Relaxed surfaces of VCu2Te4Cs (Pma2)

Miller indices refer to the conventional cell with roughly a = 16.1 Å, b = 5.8 Å, c = 5.8 Å. A slab's termination, or an adsorbate's site, needn't be the most stable one. Unless it was free, the lattice is the bulk crystal's, which may come from another functional.

A (100) slab (4 Cs, 8 Cu, 16 Te and 4 V atoms), relaxed in r2SCAN:
32
Lattice="8.3416 0 0 -0.0002 8.3416 0 0 0 32.7858" pbc="T T F"
Cs 2.12 8.34 8.607
Te 8.309 2.061 10.8
Te 4.202 2.161 10.784
Te 4.206 6.18 10.772
Te 8.313 6.28 10.816
V 8.335 0 12.292
Cu 2.085 2.081 12.256
Cu 6.247 2.083 12.326
V 4.17 4.17 12.295
Cu 2.099 6.263 12.258
Cu 6.24 6.25 12.328
Te 2.047 0.007 13.77
Te 6.31 0.001 13.808
Te 2.115 4.177 13.759
Te 6.193 4.17 13.823
Cs 8.336 2.081 16.394
Cs 4.165 6.252 16.392
Te 2.022 0 18.963
Te 6.286 0.006 19.026
Te 2.139 4.172 18.978
Te 6.218 4.178 19.016
V 8.341 0 20.491
Cu 2.07 2.079 20.458
Cu 6.27 2.092 20.528
V 4.164 4.171 20.494
Cu 2.076 6.254 20.46
Cu 6.256 6.252 20.53
Te 0.035 2.01 22.014
Te 4.142 2.109 21.97
Te 4.138 6.232 21.986
Te 0.031 6.332 22.002
Cs 6.291 4.169 24.178

A (100) slab (2 Cs, 4 Cu, 8 Te and 2 V atoms), relaxed in r2SCAN with the first 6 atoms held:
16
Lattice="5.8985 0 0 0 5.8983 0 0 0 30.1896" pbc="T T F"
Cs 1.471 1.468 13.797
Te 4.46 1.444 16.393
Te 1.444 4.46 16.406
V 0 0 17.898
Cu 2.949 0.005 17.898
Cu 0 2.941 17.898
Te 1.395 1.393 8.303
Te 4.478 4.476 8.312
Cu 5.889 2.935 9.808
Cu 2.937 5.888 9.808
V 5.886 5.884 9.827
Te 4.439 1.44 11.321
Te 1.443 4.436 11.32
Te 1.446 1.457 19.423
Te 4.441 4.452 19.41
Cs 4.39 1.508 21.587
